Relaxed structures from a DFT study of the Pd adatom on Pd/Si-terminated Fe2P-type Pd2Si(11-21)

They can include metastable forms and reference structures, such as a clean host or a free molecule. Learned potentials proposed many of the starting structures, and made any amorphous part.

A slab (Pd73Si36), relaxed in r2SCAN with the first 42 atoms held:
109
Lattice="4.9981 14.5252 0 -8.5377 7.2626 0 0 0 23" pbc="T T F"
Si -1.527 6.855 6.5
Si -2.707 14.118 6.5
Si 4.651 14.117 6.5
Pd -7.298 8.72 6.57
Pd 0.06 8.72 6.57
Pd -1.12 15.982 6.57
Pd -5.493 10.842 7.006
Pd 1.865 10.842 7.006
Pd 0.685 18.105 7.006
Pd -1.606 4.472 7.059
Pd -3.866 6.394 7.059
Pd -2.786 11.734 7.059
Pd -5.046 13.657 7.059
Pd 2.312 13.657 7.059
Pd -3.966 18.997 7.059
Pd -1.467 1.68 7.435
Pd -6.644 6.084 7.435
Pd 0.713 6.084 7.435
Pd -2.647 8.942 7.435
Pd -0.466 13.347 7.435
Pd -3.827 16.205 7.435
Si 0.486 3.455 7.688
Si -5.206 8.296 7.688
Si 2.152 8.297 7.688
Si -0.694 10.717 7.688
Si 0.972 15.559 7.688
Si -1.874 17.98 7.688
Si -3.193 4.896 8.876
Pd -1.606 6.761 8.946
Si -4.373 12.159 8.876
Si 2.985 12.159 8.876
Pd -2.786 14.024 8.946
Pd 4.572 14.024 8.946
Pd -7.159 8.884 9.382
Pd 0.199 8.884 9.382
Pd -4.452 9.776 9.435
Pd 2.905 9.776 9.435
Pd -6.712 11.698 9.435
Pd 0.646 11.698 9.435
Pd -0.981 16.146 9.382
Pd 1.726 17.038 9.435
Pd -0.534 18.961 9.435
Pd -0.958 4.158 9.854
Si -6.824 6.371 9.93
Si 0.538 6.379 9.932
Pd -4.282 6.976 9.906
Pd -2.144 11.428 9.864
Si -0.647 13.635 9.936
Pd -5.459 14.246 9.906
Pd 1.891 14.243 9.908
Pd -3.327 18.698 9.858
Si -1.179 1.526 9.971
Si -2.356 8.791 9.967
Si -3.529 16.065 9.967
Si -6.1 10.108 11.25
Si 1.265 10.106 11.252
Si 0.093 17.362 11.252
Pd -3.326 4.683 11.361
Pd -4.524 11.958 11.373
Pd 2.835 11.96 11.376
Pd 0.097 2.405 11.791
Pd -1.684 6.913 11.779
Pd -6.291 7.74 11.81
Pd 1.077 7.746 11.826
Pd -1.086 9.671 11.792
Pd -2.921 14.226 11.776
Pd 4.501 14.17 11.803
Pd -0.129 14.99 11.834
Pd -2.239 16.966 11.777
Pd 1.254 4.973 12.062
Pd -3.898 9.187 12.125
Pd 0.07 12.226 12.064
Pd 2.284 16.425 12.121
Pd -5.059 16.462 12.149
Pd -1.051 19.514 12.1
Si -1.169 4.458 12.416
Si -2.378 11.728 12.43
Si -3.519 19.042 12.416
Si -4.077 6.714 12.536
Si -5.291 13.973 12.569
Si 2.066 13.96 12.574
Pd -6.216 10.229 13.707
Pd 1.123 10.215 13.72
Pd -0.013 17.458 13.706
Si -7.801 8.297 13.817
Si -0.451 8.312 13.821
Si -1.652 15.592 13.822
Pd -0.351 5.931 14.144
Pd -1.548 13.213 14.126
Pd -2.961 4.853 14.173
Pd -4.202 12.121 14.199
Pd 3.131 12.136 14.198
Pd -2.697 20.442 14.2
Pd -2.693 7.696 14.284
Pd -3.902 14.914 14.315
Pd 3.483 14.953 14.292
Pd -3.09 17.589 14.291
Pd -0.58 3.118 14.357
Pd -5.465 7.674 14.439
Pd -1.762 10.401 14.364
Si -6.612 12.496 14.441
Si 0.719 12.489 14.442
Si -5.32 5.312 14.456
Pd 1.854 7.629 14.488
Pd 0.693 14.886 14.485
Si -2.826 2.423 14.588
Si -4.005 9.709 14.582
Si 3.266 9.654 14.626
Pd -1.269 18.534 15.973

A slab (Pd73Si36), relaxed in r2SCAN with the first 42 atoms held:
109
Lattice="4.9981 14.5252 0 -8.5377 7.2626 0 0 0 23" pbc="T T F"
Si -1.527 6.855 6.5
Si -2.707 14.118 6.5
Si 4.651 14.117 6.5
Pd -7.298 8.72 6.57
Pd 0.06 8.72 6.57
Pd -1.12 15.982 6.57
Pd -5.493 10.842 7.006
Pd 1.865 10.842 7.006
Pd 0.685 18.105 7.006
Pd -1.606 4.472 7.059
Pd -3.866 6.394 7.059
Pd -2.786 11.734 7.059
Pd -5.046 13.657 7.059
Pd 2.312 13.657 7.059
Pd -3.966 18.997 7.059
Pd -1.467 1.68 7.435
Pd -6.644 6.084 7.435
Pd 0.713 6.084 7.435
Pd -2.647 8.942 7.435
Pd -0.466 13.347 7.435
Pd -3.827 16.205 7.435
Si 0.486 3.455 7.688
Si -5.206 8.296 7.688
Si 2.152 8.297 7.688
Si -0.694 10.717 7.688
Si 0.972 15.559 7.688
Si -1.874 17.98 7.688
Si -3.193 4.896 8.876
Pd -1.606 6.761 8.946
Si -4.373 12.159 8.876
Si 2.985 12.159 8.876
Pd -2.786 14.024 8.946
Pd 4.572 14.024 8.946
Pd -7.159 8.884 9.382
Pd 0.199 8.884 9.382
Pd -4.452 9.776 9.435
Pd 2.905 9.776 9.435
Pd -6.712 11.698 9.435
Pd 0.646 11.698 9.435
Pd -0.981 16.146 9.382
Pd 1.726 17.038 9.435
Pd -0.534 18.961 9.435
Si -1.151 1.552 9.932
Pd -0.96 4.15 9.901
Pd -4.273 6.983 9.867
Si -2.333 8.811 9.935
Pd -2.144 11.412 9.904
Pd -5.448 14.24 9.876
Pd 1.925 14.238 9.862
Si -3.516 16.076 9.921
Pd -3.322 18.684 9.9
Si -6.837 6.35 9.972
Si 0.519 6.349 9.976
Si -0.659 13.605 9.957
Si -6.123 10.126 11.248
Si 1.23 10.118 11.246
Si 0.063 17.401 11.259
Pd -3.37 4.724 11.365
Pd -4.549 11.983 11.391
Pd 2.8 11.964 11.382
Pd 0.108 2.289 11.829
Pd -1.431 6.697 11.767
Pd -6.176 7.746 11.805
Pd 1.189 7.743 11.81
Pd -1.072 9.552 11.832
Pd -2.593 13.964 11.785
Pd 4.738 13.954 11.773
Pd 0.042 15.008 11.763
Pd -2.254 16.84 11.805
Pd 1.139 4.89 12.113
Pd -3.835 9.297 12.066
Pd -0.053 12.155 12.114
Pd -5.007 16.539 12.068
Pd 2.344 16.579 12.079
Pd -1.206 19.42 12.128
Si -3.938 6.807 12.437
Si 2.268 14.072 12.434
Si -5.118 14.063 12.472
Si -1.265 4.303 12.561
Si -2.443 11.555 12.587
Si -3.625 18.84 12.567
Si -1.453 15.395 13.635
Pd -5.988 10.07 13.711
Pd 1.371 10.07 13.709
Pd 0.173 17.308 13.74
Si -7.592 8.205 13.85
Si -0.239 8.193 13.843
Pd -2.597 7.88 14.135
Pd 3.587 15.159 14.143
Pd -3.237 5.077 14.198
Pd -4.425 12.339 14.224
Pd 2.962 12.34 14.205
Pd -3.783 15.138 14.178
Pd -0.486 5.874 14.27
Pd -1.678 13.105 14.31
Pd -2.833 20.419 14.278
Si -2.497 2.756 14.442
Pd -5.323 7.239 14.377
Pd 2.016 7.243 14.399
Si -3.679 9.995 14.441
Pd 0.862 14.469 14.359
Si -4.873 17.26 14.429
Pd -0.121 3.124 14.465
Pd -1.298 10.36 14.481
Pd -2.513 17.666 14.457
Si -5.66 4.904 14.577
Si -6.847 12.169 14.569
Si 0.517 12.155 14.562
Pd -1.346 15.523 15.863
